Relaxed structures from a DFT study of the aqueous cleavage of the Ge-Si bond of Ge(SiH3)(OH)2-SiH3 (a cluster model of SiGe) by HF2⁻ with NH4⁺; 3 further explicit waters, its parts already together

They can include metastable forms and fragments. Learned potentials proposed many of the starting structures.

The reactants' complex (2 F, 1 Ge, 19 H, 1 N, 5 O and 2 Si atoms, singlet), relaxed in B3LYP-D4 in a continuum of water:
30
pbc="F F F"
O -1.12 1.293 -0.151
Ge 0.202 1.318 -1.42
O 1.256 -0.138 -1.101
Si -0.954 0.796 -3.455
Si 1.513 3.306 -1.073
F -1.086 -0.896 2.964
F -0.185 1.134 2.41
N -2.15 -1.259 0.369
O 2.166 -0.021 1.478
O 0.141 -2.612 -0.592
O 0.933 -2.476 2.107
H -0.764 1.372 0.763
H 1.682 -0.075 -0.207
H -1.92 1.878 -3.766
H -1.677 -0.485 -3.257
H 0.023 0.661 -4.562
H 2.029 3.297 0.319
H 2.646 3.328 -2.031
H 0.656 4.5 -1.283
H -0.642 0.135 2.707
H -2.016 -1.285 1.395
H -3.102 -1.536 0.116
H -1.441 -1.891 -0.068
H -1.938 -0.284 0.056
H 1.916 -0.935 1.736
H 1.43 0.518 1.837
H 0.54 -1.755 -0.879
H 0.478 -2.727 0.322
H 0.172 -2.007 2.523
H 1.212 -3.151 2.744

The products' complex (2 F, 1 Ge, 19 H, 1 N, 5 O and 2 Si atoms, singlet), relaxed in B3LYP-D4 in a continuum of water:
30
pbc="F F F"
O -1.432 -1.451 -0.755
Ge 0.256 -0.799 -0.589
O 0.266 0.996 -0.291
Si 2.205 -2.143 -0.89
Si 3.411 1.609 0.74
F 0.121 -1.062 1.287
F 0.312 -0.393 -2.516
N -3.316 -0.145 0.813
O -0.506 2.674 1.703
O -1.944 -1.32 -3.566
O -1.503 0.381 2.901
H -1.716 -1.497 -1.693
H 0.372 1.458 -1.138
H 3.264 -1.299 -1.491
H 2.673 -2.709 0.397
H 1.85 -3.24 -1.824
H 3.026 0.234 1.138
H 4.821 1.844 1.145
H 3.301 1.761 -0.73
H 2.543 2.595 1.424
H -2.768 0.103 1.674
H -2.668 -0.657 0.161
H -3.66 0.71 0.363
H -4.114 -0.738 1.061
H -0.187 2.087 0.972
H 0.302 3.039 2.095
H -1.805 -2.156 -4.037
H -1.042 -0.954 -3.421
H -0.871 -0.209 2.432
H -1.192 1.278 2.636

An intermediate (2 F, 1 Ge, 19 H, 1 N, 5 O and 2 Si atoms, singlet), relaxed in B3LYP-D4 in a continuum of water:
30
pbc="F F F"
O 1.167 -1.221 -0.421
Ge -0.613 -1.046 -0.904
O -1.239 -2.25 0.403
Si -1.066 -2.103 -3
Si -1.637 0.976 -0.146
F 0.341 0.437 -2.365
F 2.674 2.174 0.873
N 1.68 2.555 -1.674
O 1.935 0.113 1.733
O -0.147 0.51 3.336
O -1.723 -1.651 2.957
H 1.679 -0.755 -1.104
H -0.942 -3.161 0.258
H 0.212 -2.355 -3.713
H -1.767 -3.402 -2.813
H -1.927 -1.221 -3.826
H -0.582 1.93 0.274
H -2.409 1.569 -1.268
H -2.563 0.746 0.993
H 2.317 1.203 1.289
H 2.07 2.424 -0.715
H 1.133 1.685 -1.973
H 1.057 3.37 -1.673
H 2.446 2.731 -2.332
H 1.61 -0.429 0.953
H 1.148 0.255 2.338
H -0.755 -0.272 3.244
H 0.128 0.512 4.265
H -2.666 -1.436 3.008
H -1.562 -1.89 2.001

An intermediate (2 F, 1 Ge, 19 H, 1 N, 5 O and 2 Si atoms, singlet), relaxed in B3LYP-D4 in a continuum of water:
30
pbc="F F F"
O 0.508 -0.699 -1.375
Ge -0.81 -1.263 -0.296
O -0.629 -0.493 1.311
Si -3.064 -1.18 -1.086
Si -1.175 1.773 -2.75
F -0.252 -2.956 -0.019
F 2.122 2.631 0.288
N -0.576 2.351 0.913
O 2.592 0.326 -0.003
O 1.888 -0.922 2.285
O 1.836 -3.567 1.734
H 0.102 0.057 -1.923
H 0.27 -0.621 1.716
H -3.042 -1.556 -2.515
H -3.852 -2.145 -0.282
H -3.533 0.205 -0.875
H -0.465 2.814 -3.606
H -2.447 1.658 -3.579
H -1.732 2.747 -1.705
H 2.348 1.591 0.151
H -0.665 1.337 1.143
H -1.114 2.55 0.056
H -0.93 2.925 1.685
H 0.427 2.566 0.734
H 1.859 -0.051 -0.565
H 2.457 -0.106 0.881
H 1.977 -1.906 2.189
H 2.161 -0.699 3.187
H 1.132 -3.473 1.063
H 2.607 -3.893 1.244
